Relaxed structures from a DFT study of Cl on O's site in amorphous In-Zn oxide (In:Zn = 1:3)

They can include metastable forms and reference structures, such as a clean host or a free molecule. Learned potentials proposed many of the starting structures, and made any amorphous part.

A periodic cell (ClIn18O80Zn54, charge +1), relaxed in r2SCAN:
153
Lattice="12.3941 0 0 0 12.3941 0 0 0 12.3941" pbc="T T T"
Zn 8.094 9.918 0.009
Zn 9.229 0.74 0.308
Zn 10.429 7.409 0.407
O 10.008 9.279 0.375
Zn 1.33 8.312 0.464
O 8.73 2.841 0.72
Zn 8.771 4.822 0.735
O 0.704 4.697 0.846
O 8.222 11.625 0.943
Zn 1.558 11.921 0.913
O 0.675 1.401 1.146
O 4.797 11.362 1.201
O 6.792 4.972 1.283
O 12.219 11.09 1.27
O 5.682 1.685 1.358
O 7.029 9.026 1.387
Zn 6.499 12.239 1.351
In 6.498 7.078 1.542
O 12.13 7.673 1.488
O 3.281 4.517 1.701
O 10.046 5.868 1.655
Zn 3.992 0.791 2.008
Zn 7.048 3.019 2.042
Zn 3.005 6.636 1.951
O 2.495 8.728 2.002
In 1.483 3.109 2.095
O 10.123 0.91 2.215
Zn 10.227 2.81 2.249
In 11.307 9.519 2.185
Zn 11.919 0.301 2.449
In 12.153 5.741 2.449
Zn 3.695 10.211 2.365
O 2.593 11.844 2.569
O 4.833 6.752 2.768
Zn 4.817 4.729 2.898
Zn 8.046 9.2 2.945
O 11.931 3.521 2.956
Zn 8.899 12.06 3.011
O 2.851 1.98 3.171
O 7.011 0.099 3.298
O 8.747 3.562 3.325
O 7.884 7.186 3.288
O 9.687 10.217 3.314
O 1.606 6.285 3.388
O 5.855 3.19 3.734
In 9.121 5.586 3.689
Zn 1.633 8.295 3.71
O 4.67 9.855 4.041
O 12.244 9.017 4.093
Zn 6.113 11.066 4.24
O 0.03 0.14 4.314
Zn 2.115 0.323 4.286
O 11.095 5.736 4.351
Zn 4.766 7.856 4.372
Zn 6.482 1.495 4.548
Zn 3.823 2.932 4.523
O 7.471 9.709 4.806
Zn 11.982 3.885 4.893
O 4.236 4.806 4.922
Zn 0.286 10.659 5.032
Zn 8.916 2.859 5.087
Zn 11.43 7.505 5.185
O 2.923 8.026 5.183
O 1.505 3.806 5.32
Zn 7.676 7.448 5.253
O 9.251 12.354 5.343
In 2.333 5.797 5.359
Zn 6.141 4.339 5.532
In 9.515 10.132 5.453
O 7.906 5.414 5.578
O 2.093 11.126 5.59
Zn 3.533 9.87 5.698
O 3.517 1.412 5.763
O 9.604 8.003 5.801
O 6.127 12.385 5.799
O 10.641 2.775 5.851
O 7.297 2.608 6.002
O 5.889 7.671 6.022
In 11.17 0.636 6.066
O 0.509 6.901 6.272
O 11.273 10.781 6.457
Zn 6.447 9.495 6.583
Zn 7.862 12.075 6.636
In 2.057 2.422 6.864
O 0.667 0.91 7.043
In 4.644 0.276 7.225
O 4.854 10.431 7.151
O 3.1 6.256 7.321
Zn 5.01 6.632 7.449
Zn 1.807 7.894 7.402
O 8.2 9.906 7.391
Zn 1.716 11.463 7.47
O 5.957 4.876 7.628
In 8.054 5.245 7.693
Zn 7.396 1.992 7.827
Zn 10.253 3.161 7.826
Cl 0.135 3.971 7.819
Zn 11.723 6.51 7.799
Zn 9.225 8.208 7.777
O 10.157 5.353 8.152
O 2.373 9.525 8.194
O 10.551 1.228 8.256
Zn 11.254 10.168 8.355
O 7.733 0.037 8.498
O 3.049 0.091 8.54
O 5.578 1.762 8.463
O 2.995 3.328 8.496
O 10.988 8.236 8.559
O 8.474 3.35 8.669
Zn 4.279 9.478 8.717
Zn 12.297 0.633 8.883
O 8.118 7.035 8.893
In 2.254 5.312 8.99
O 0.96 6.953 9.005
O 0.4 11.176 8.962
In 4.981 3.696 9.117
O 5.159 7.771 9.066
Zn 8.183 10.535 9.266
Zn 9.704 0.288 9.788
O 10.047 10.725 9.784
Zn 9.591 6.121 9.943
Zn 6.552 0.631 9.988
Zn 0.098 3.207 9.951
Zn 6.876 7.953 10.101
Zn 12.122 7.831 10.193
In 1.802 10.248 10.19
O 0.819 1.505 10.311
O 3.958 5.328 10.316
In 2.901 1.102 10.374
O 1.138 4.648 10.633
O 3.792 9.526 10.707
O 7.24 9.726 10.678
In 8.708 3.098 10.845
O 6.222 3.403 10.821
O 8.239 1.104 10.878
In 4.151 7.413 10.948
O 4.958 0.409 10.956
O 10.938 3.232 11.148
O 8.452 5.149 11.212
O 11.008 6.544 11.172
O 0.399 9.226 11.364
O 10.754 0.18 11.56
Zn 6.445 5.11 11.63
O 2.382 11.754 11.571
O 3.332 2.657 11.69
Zn 11.052 10.623 11.663
Zn 11.871 4.92 11.77
O 6.049 6.991 11.766
Zn 4.365 11.096 11.761
Zn 12.016 1.526 11.952
Zn 5.195 2.187 11.994
In 2.688 4.646 12.054
O 2.687 6.869 12.338

A periodic cell (ClIn18O80Zn54, charge +1), relaxed in HSE06:
153
Lattice="12.3941 0 0 0 12.3941 0 0 0 12.3941" pbc="T T T"
Zn 8.087 9.91 0.022
Zn 9.22 0.745 0.309
Zn 10.452 7.413 0.405
O 10.018 9.282 0.383
Zn 1.337 8.306 0.467
O 8.743 2.846 0.719
Zn 8.777 4.821 0.728
O 0.703 4.701 0.849
O 8.203 11.633 0.936
Zn 1.555 11.919 0.919
O 0.672 1.403 1.142
O 4.796 11.353 1.194
O 6.809 4.981 1.27
O 12.224 11.087 1.292
O 5.668 1.698 1.353
O 7.05 8.989 1.395
Zn 6.482 12.249 1.363
In 6.49 7.065 1.539
O 12.134 7.677 1.502
O 10.055 5.866 1.647
O 3.276 4.509 1.684
Zn 3.007 6.635 1.948
Zn 3.988 0.81 2.017
Zn 7.037 3.038 2.041
O 2.501 8.729 2.003
In 1.474 3.109 2.076
O 10.115 0.908 2.22
In 11.31 9.521 2.185
Zn 10.222 2.804 2.264
Zn 11.911 0.305 2.449
In 12.162 5.74 2.446
Zn 3.699 10.218 2.372
O 2.607 11.863 2.568
O 4.837 6.749 2.762
Zn 4.787 4.729 2.914
O 11.943 3.525 2.955
Zn 8.053 9.164 2.964
Zn 8.888 12.037 2.981
O 2.826 1.999 3.174
O 7.008 0.101 3.303
O 8.751 3.587 3.325
O 7.876 7.159 3.298
O 9.688 10.201 3.313
O 1.608 6.274 3.392
O 5.846 3.192 3.74
In 9.139 5.596 3.669
Zn 1.633 8.285 3.705
O 4.673 9.859 4.047
O 12.248 9.024 4.082
O 0.017 0.145 4.319
Zn 2.095 0.325 4.284
O 11.097 5.746 4.329
Zn 6.121 11.068 4.26
Zn 4.762 7.858 4.373
Zn 3.794 2.937 4.538
Zn 6.492 1.495 4.557
O 7.473 9.709 4.81
Zn 11.992 3.878 4.89
O 4.225 4.809 4.922
Zn 0.277 10.665 5.035
Zn 8.912 2.934 5.106
Zn 11.435 7.513 5.171
O 2.924 8.025 5.183
Zn 7.687 7.422 5.262
O 1.508 3.817 5.356
In 2.329 5.801 5.365
O 9.255 12.326 5.373
Zn 6.142 4.331 5.534
In 9.511 10.132 5.45
O 7.933 5.388 5.589
O 2.085 11.126 5.593
Zn 3.531 9.878 5.693
O 3.509 1.424 5.781
O 10.643 2.77 5.848
O 9.604 8.011 5.797
O 6.122 12.39 5.814
O 7.301 2.605 6.004
O 5.9 7.657 6.018
In 11.159 0.631 6.068
O 0.507 6.902 6.266
O 11.267 10.774 6.452
Zn 6.44 9.481 6.582
Zn 7.854 12.05 6.653
In 2.05 2.42 6.878
O 0.66 0.918 7.031
In 4.644 0.289 7.226
O 4.853 10.435 7.155
O 3.099 6.257 7.318
Zn 1.811 7.887 7.402
O 8.193 9.901 7.392
Zn 5.012 6.627 7.454
Zn 1.728 11.467 7.477
O 5.966 4.872 7.636
In 8.059 5.236 7.699
Zn 7.394 2.002 7.833
Zn 10.263 3.151 7.824
Cl 0.129 3.969 7.831
Zn 11.729 6.511 7.796
Zn 9.229 8.203 7.774
O 10.155 5.358 8.143
O 2.369 9.523 8.204
O 10.561 1.222 8.257
Zn 11.258 10.173 8.353
O 7.726 0.045 8.509
O 3.052 0.122 8.532
O 5.573 1.772 8.457
O 2.994 3.359 8.472
O 10.989 8.24 8.556
O 8.488 3.353 8.67
Zn 4.27 9.475 8.718
Zn 12.31 0.625 8.87
O 8.116 7.024 8.883
In 2.256 5.319 8.986
O 0.96 6.943 8.998
O 0.412 11.17 8.964
In 4.969 3.7 9.108
O 5.153 7.772 9.07
Zn 8.184 10.538 9.265
Zn 9.695 0.294 9.786
O 10.048 10.736 9.777
Zn 9.596 6.117 9.933
Zn 6.547 0.666 9.991
Zn 0.137 3.206 9.961
Zn 6.873 7.946 10.097
Zn 12.122 7.825 10.185
In 1.799 10.236 10.192
O 0.828 1.495 10.303
O 3.944 5.338 10.308
In 2.899 1.079 10.388
O 1.151 4.661 10.635
O 3.78 9.512 10.712
O 7.26 9.709 10.677
In 8.751 3.101 10.843
O 6.186 3.411 10.806
O 8.241 1.134 10.872
In 4.155 7.41 10.95
O 4.949 0.41 10.953
O 10.956 3.235 11.139
O 8.461 5.132 11.2
O 11.006 6.545 11.168
O 0.413 9.213 11.356
O 10.744 0.18 11.566
Zn 6.459 5.104 11.623
O 2.376 11.741 11.567
O 3.309 2.658 11.672
Zn 11.029 10.622 11.653
Zn 11.88 4.924 11.763
O 6.04 6.982 11.766
Zn 4.362 11.093 11.758
Zn 12.021 1.511 11.938
Zn 5.172 2.196 11.988
In 2.693 4.651 12.046
O 2.7 6.865 12.337
